Relaxed structures from a DFT study of interstitial Cl in amorphous Ga2O3

They can include metastable forms and reference structures, such as a clean host or a free molecule. Learned potentials proposed many of the starting structures, and made any amorphous part.

A periodic cell (ClGa72O108, charge -1), relaxed in r2SCAN:
181
Lattice="12.8044 0 0 0 12.8044 0 0 0 12.8044" pbc="T T T"
O 8.492 9.294 0.069
O 0.223 11.642 0.081
O 10.316 11.804 0.077
O 6.218 1.387 0.228
Ga 7.981 2.005 0.199
Ga 2.936 7.659 0.198
O 5.372 11.135 0.438
Ga 1.879 12.68 0.494
O 11.787 8.79 0.578
O 4.32 6.399 0.727
Ga 8.693 11.05 0.745
O 3.594 2.465 0.784
Cl 11.351 1.816 0.946
Ga 9.949 8.547 1.029
O 4.033 8.945 1.039
Ga 12.635 7.223 1.073
Ga 11.685 12.406 1.084
O 2.525 11.055 1.27
Ga 7.169 4.9 1.382
O 1.586 7.48 1.387
Ga 5.215 2.214 1.61
O 6.789 6.675 1.65
O 0.935 3.499 1.692
O 8.515 1.737 1.941
O 5.677 3.995 1.988
Ga 5.081 7.624 1.95
O 7.472 11.755 2.043
O 1.782 0.772 2.118
O 9.768 10.152 2.122
Ga 5.949 10.736 2.169
O 10.854 4.091 2.389
O 11.851 6.33 2.45
Ga 2.24 2.525 2.632
O 9.439 7.525 2.581
O 6.345 8.985 2.594
Ga 12.704 4.646 2.719
O 8.443 4.71 2.71
Ga 10.087 5.763 2.942
Ga 7.658 7.696 2.886
Ga 2.978 10.537 2.922
O 12.081 12.51 2.857
O 5.665 1.113 2.994
Ga 9.389 3.061 2.956
Ga 7.602 0.554 3.212
Ga 4.595 4.82 3.29
Ga 1.593 7.696 3.302
O 0.136 8.782 3.302
O 4.62 11.324 3.323
O 1.466 5.868 3.425
O 3.377 3.569 3.506
O 4.654 6.673 3.587
O 3.068 8.826 3.628
O 9.334 12.531 3.733
Ga 0.939 0.186 3.754
Ga 9.529 10.69 3.819
O 1.883 11.44 4.144
Ga 10.939 0.455 4.176
O 1.827 1.685 4.435
O 10.391 2.231 4.41
O 7.783 2.263 4.367
O 0.168 3.875 4.374
Ga 4.997 12.77 4.492
O 7.416 7.202 4.663
O 6.808 12.445 4.722
O 5.73 4.391 4.799
O 10.176 5.338 4.772
Ga 12.262 9.369 4.817
O 8.249 10.121 5.049
O 10.949 10.697 5.019
Ga 3.906 8.017 5.126
O 12.424 0.277 5.246
Ga 1.245 5.547 5.199
Ga 6.179 2.664 5.302
Ga 11.542 3.891 5.536
Ga 6.261 5.965 5.513
O 5.522 9.243 5.486
O 4.806 1.486 5.597
O 2.062 7.27 5.599
Ga 7.261 8.722 5.731
Ga 8.926 2.129 5.873
O 10.965 8.362 5.85
Ga 2.171 10.928 5.893
Ga 1.629 2.689 5.955
O 0.753 9.666 6.079
Ga 7.778 11.732 6.105
O 3.955 11.913 6.113
O 12.464 5.559 6.188
O 2.261 4.457 6.286
Ga 9.152 5.213 6.268
O 4.844 6.821 6.31
O 9.019 0.378 6.439
O 3.227 9.436 6.505
O 9.931 3.534 6.603
O 12.696 2.824 6.711
O 7.288 2.706 6.845
Ga 11.578 6.97 6.839
O 7.49 5.628 6.851
Ga 10.465 9.886 6.86
Ga 4.906 10.277 6.913
Ga 12.436 12.491 6.952
Ga 4.01 0.699 7.235
Ga 1.653 8.377 7.213
O 1.407 12.051 7.194
O 6.333 11.418 7.323
O 2.619 1.931 7.394
O 7.748 8.312 7.459
O 8.95 10.923 7.478
O 10.117 6.138 7.585
O 11.73 10.978 7.675
O 11.252 0.75 7.938
Ga 2.484 5.228 7.966
O 0.001 7.712 7.979
Ga 4.644 7.331 8.072
O 2.831 7.018 8.231
Ga 9.579 12.677 8.22
O 5.448 0.993 8.389
Ga 12.077 2.369 8.356
Ga 6.93 2.1 8.528
O 3.863 4.088 8.527
O 5.07 9.057 8.477
Ga 7.633 6.693 8.563
O 10.342 9.159 8.683
O 1.856 9.483 8.903
Ga 8.462 9.474 8.864
Ga 1.804 11.341 8.899
O 3.311 12.392 8.939
O 8.001 0.609 9.004
O 5.792 6.252 9.048
Ga 2.369 2.755 9.1
Ga 10.233 5.088 9.121
Ga 6.525 12.196 9.062
O 10.805 3.345 9.238
O 1.353 4.436 9.216
O 0.74 1.784 9.347
O 8.439 5.229 9.401
Ga 11.445 10.646 9.496
Ga 5.258 4.499 9.581
Ga 12.31 7.777 9.754
O 7.098 10.494 9.753
O 6.695 3.36 9.867
O 8.198 7.931 9.922
O 9.976 11.733 9.865
O 0.347 11.762 9.972
O 11.271 6.264 10.115
Ga 5.617 9.455 10.277
Ga 2.468 8.535 10.402
Ga 3.851 0.338 10.526
O 3.448 2.169 10.542
O 1.046 7.077 10.486
Ga 0.242 0.645 10.725
O 12.076 9.384 10.694
O 5.593 12.576 10.664
O 3.943 9.95 10.832
O 11.285 1.023 10.89
Ga 0.784 5.246 10.93
Ga 10.704 2.8 11.112
Ga 7.868 4.507 11.079
O 3.515 7.237 11.241
O 4.766 4.682 11.345
Ga 9.684 0 11.375
O 12.353 3.67 11.445
O 9.76 4.404 11.477
O 9.059 1.785 11.556
O 6.065 8.288 11.618
O 7.067 6.039 11.785
Ga 7.916 7.793 11.766
Ga 10.753 5.884 11.912
Ga 5.207 6.528 11.851
Ga 3.589 3.425 12.01
O 1.968 4.268 12.022
O 3.116 12.289 11.968
O 1.832 9.237 12.076
O 1.127 1.299 12.217
O 8.017 12.165 12.161
Ga 0.117 9.863 12.318
Ga 6.244 12.462 12.364
O 12.459 5.968 12.541
O 9.584 7.072 12.613
Ga 3.663 10.478 12.631
Ga 0.687 3.039 12.737
O 7.56 3.768 12.797

A periodic cell (ClGa72O108, charge -1), relaxed in HSE06:
181
Lattice="12.8044 0 0 0 12.8044 0 0 0 12.8044" pbc="T T T"
O 8.502 9.289 0.059
O 0.225 11.626 0.1
O 10.312 11.817 0.093
O 6.241 1.388 0.234
Ga 7.988 2.026 0.208
Ga 2.941 7.674 0.199
O 5.385 11.149 0.442
Ga 1.881 12.675 0.499
O 11.784 8.779 0.573
O 4.324 6.412 0.717
Ga 8.695 11.04 0.744
O 3.615 2.461 0.761
Cl 11.351 1.82 0.947
Ga 9.945 8.536 1.021
O 4.039 8.948 1.042
Ga 12.638 7.215 1.063
Ga 11.692 12.414 1.081
O 2.54 11.057 1.276
Ga 7.178 4.881 1.415
O 1.587 7.474 1.382
Ga 5.213 2.205 1.608
O 0.93 3.491 1.698
O 6.787 6.651 1.658
O 8.52 1.743 1.946
Ga 5.083 7.616 1.95
O 5.686 3.978 2.002
O 7.48 11.749 2.042
O 1.789 0.769 2.123
O 9.749 10.13 2.126
Ga 5.957 10.734 2.168
O 10.865 4.09 2.398
O 11.856 6.32 2.435
Ga 2.221 2.519 2.65
O 9.431 7.501 2.561
O 6.353 8.976 2.572
Ga 12.709 4.647 2.727
O 8.462 4.693 2.725
Ga 7.657 7.684 2.879
Ga 2.986 10.54 2.929
O 12.082 12.53 2.852
O 5.666 1.092 2.98
Ga 9.413 3.051 2.95
Ga 10.098 5.758 2.951
Ga 7.604 0.553 3.211
Ga 4.6 4.81 3.294
Ga 1.593 7.697 3.29
O 0.133 8.768 3.32
O 4.629 11.316 3.324
O 1.462 5.875 3.436
O 3.393 3.548 3.481
O 4.646 6.662 3.574
O 3.062 8.826 3.629
O 9.335 12.522 3.738
Ga 0.935 0.181 3.756
Ga 9.525 10.685 3.818
Ga 10.936 0.453 4.173
O 1.893 11.446 4.151
O 1.791 1.698 4.434
O 7.763 2.248 4.375
O 10.372 2.215 4.401
O 0.16 3.894 4.387
Ga 5.011 12.767 4.486
O 7.401 7.211 4.655
O 6.812 12.434 4.715
O 5.725 4.392 4.809
O 10.189 5.358 4.781
Ga 12.262 9.36 4.83
O 10.943 10.677 5.014
Ga 3.896 8.025 5.131
O 8.249 10.121 5.055
O 12.414 0.256 5.245
Ga 1.248 5.563 5.208
Ga 6.177 2.667 5.314
Ga 6.259 5.968 5.511
O 5.516 9.248 5.489
O 4.812 1.477 5.591
Ga 11.549 3.927 5.557
O 2.067 7.274 5.608
Ga 7.252 8.727 5.723
Ga 8.919 2.129 5.862
O 10.972 8.365 5.872
Ga 2.17 10.928 5.899
Ga 1.615 2.696 5.96
O 0.759 9.663 6.081
Ga 7.777 11.737 6.106
O 3.954 11.913 6.121
O 12.472 5.579 6.197
O 2.249 4.459 6.291
Ga 9.16 5.219 6.271
O 4.849 6.835 6.3
O 9.006 0.387 6.446
O 3.227 9.44 6.505
O 9.927 3.537 6.579
O 12.689 2.835 6.718
O 7.5 5.642 6.835
O 7.285 2.711 6.85
Ga 11.581 6.978 6.862
Ga 10.456 9.892 6.86
Ga 4.906 10.282 6.912
Ga 12.431 12.479 6.952
Ga 4.011 0.7 7.229
Ga 1.657 8.379 7.22
O 1.398 12.041 7.199
O 6.331 11.422 7.322
O 2.617 1.93 7.388
O 7.735 8.315 7.45
O 8.946 10.935 7.473
O 10.131 6.122 7.589
O 11.724 10.973 7.677
O 11.25 0.744 7.933
Ga 2.493 5.22 7.972
O 0.003 7.725 7.992
Ga 4.641 7.338 8.061
O 2.836 7.008 8.219
Ga 9.572 12.681 8.221
O 5.446 0.993 8.383
Ga 12.07 2.36 8.354
Ga 6.924 2.102 8.528
O 3.868 4.082 8.523
O 5.058 9.061 8.478
Ga 7.625 6.696 8.557
O 10.316 9.178 8.68
Ga 8.443 9.477 8.85
O 1.871 9.484 8.912
Ga 1.797 11.342 8.904
O 3.296 12.398 8.95
O 7.993 0.613 9.001
O 5.787 6.252 9.021
Ga 2.368 2.747 9.096
Ga 10.228 5.088 9.133
Ga 6.521 12.202 9.059
O 10.812 3.348 9.236
O 1.371 4.429 9.224
O 0.733 1.786 9.345
O 8.437 5.239 9.392
Ga 11.425 10.636 9.492
Ga 5.257 4.508 9.574
O 7.083 10.496 9.739
Ga 12.337 7.764 9.77
O 6.696 3.374 9.856
O 8.183 7.938 9.907
O 9.982 11.75 9.866
O 0.344 11.763 9.974
O 11.267 6.274 10.109
Ga 5.61 9.456 10.274
Ga 2.475 8.551 10.417
Ga 3.848 0.336 10.531
O 3.44 2.164 10.537
O 1.061 7.057 10.488
Ga 0.237 0.645 10.719
O 12.082 9.38 10.684
O 5.594 12.588 10.665
O 3.946 9.955 10.85
O 11.285 1.027 10.897
Ga 0.793 5.232 10.937
Ga 10.708 2.801 11.108
Ga 7.865 4.521 11.073
O 3.522 7.257 11.244
O 4.753 4.691 11.331
Ga 9.686 0 11.385
O 9.761 4.41 11.448
O 12.352 3.67 11.458
O 9.069 1.784 11.576
O 6.067 8.291 11.609
Ga 7.915 7.797 11.749
O 7.057 6.049 11.754
Ga 5.207 6.534 11.848
Ga 10.751 5.89 11.899
Ga 3.592 3.423 11.999
O 1.966 4.251 12.027
O 3.124 12.296 11.981
O 1.82 9.228 12.08
O 1.111 1.285 12.222
O 8.023 12.145 12.153
Ga 0.111 9.858 12.317
Ga 6.259 12.47 12.359
O 12.453 5.974 12.526
O 9.58 7.072 12.593
Ga 3.684 10.492 12.644
Ga 0.689 3.028 12.741
O 7.58 3.791 12.803
